Relaxed structures from a DFT study of the aqueous cleavage of the Si-Cl bond of SiH2(SiH3)-Cl (a cluster model of silicon after a halogen's etch) by acid hydrolysis with H3O⁺; 3 further explicit waters

They can include metastable forms and fragments. Learned potentials proposed many of the starting structures.

The reactants' complex (1 Cl, 14 H, 4 O and 2 Si atoms, charge +1, singlet), relaxed in B3LYP-D4 in a continuum of water:
21
pbc="F F F"
Si 1.469 -1.22 0.751
Si 1.195 -1.587 -1.55
Cl 1.323 -3.71 -1.728
O -2.428 -0.866 0.007
O 0.832 1.214 -1.563
O -0.507 2.197 2.211
O -1.309 1.449 -0.114
H 2.648 -1.997 1.211
H 1.665 0.213 1.083
H 0.259 -1.722 1.454
H -0.135 -1.273 -2.106
H 2.29 -1.088 -2.408
H -3.355 -0.808 0.291
H -2.002 -1.451 0.654
H 0.189 1.607 2.546
H 1.577 1.729 -1.211
H 0.726 1.513 -2.481
H -1.002 1.727 0.823
H -1.205 2.17 2.886
H -1.746 0.525 -0.052
H -0.482 1.379 -0.703

The products' complex (1 Cl, 14 H, 4 O and 2 Si atoms, charge +1, singlet), relaxed in B3LYP-D4 in a continuum of water:
21
pbc="F F F"
Si -0.974 1.544 1.449
Si -0.289 -0.508 2.371
Cl 3.09 -0.059 0.357
O -0.621 -0.02 -2.246
O 0.556 -1.425 1.235
O 1.525 1.308 -1.676
O -0.431 -2.245 -0.917
H -1.788 2.295 2.442
H -1.8 1.301 0.236
H 0.201 2.369 1.065
H 0.579 -0.309 3.558
H -1.456 -1.344 2.74
H 0.668 0.788 -1.89
H -1.411 0.478 -1.966
H -0.71 -0.136 -3.208
H 1.438 -1.044 0.95
H -0.558 -1.404 -1.477
H 1.267 2.185 -1.329
H 2.066 0.817 -0.934
H -0.044 -1.942 0.013
H -1.308 -2.649 -0.774

An intermediate (1 Cl, 14 H, 4 O and 2 Si atoms, charge +1, singlet), relaxed in B3LYP-D4 in a continuum of water:
21
pbc="F F F"
Si 0.343 -0.383 2.007
Si 2.038 -1.411 0.754
Cl 3.231 -2.34 2.371
O -1.816 -1.091 -1.193
O -2.048 1.421 -0.821
O 0.369 2.218 -0.931
O 0.939 -0.537 -1.053
H 0.333 1.08 1.741
H -0.979 -0.936 1.61
H 0.525 -0.597 3.466
H 1.716 -2.649 0.021
H 3.105 -0.565 0.19
H 0.694 2.617 -0.106
H -2.268 -1.434 -1.982
H -2.122 -1.637 -0.449
H -2.424 1.602 0.06
H -1.082 1.791 -0.844
H 0.558 2.863 -1.633
H -2.006 0.396 -0.951
H 0.017 -0.851 -1.177
H 0.874 0.442 -1.079
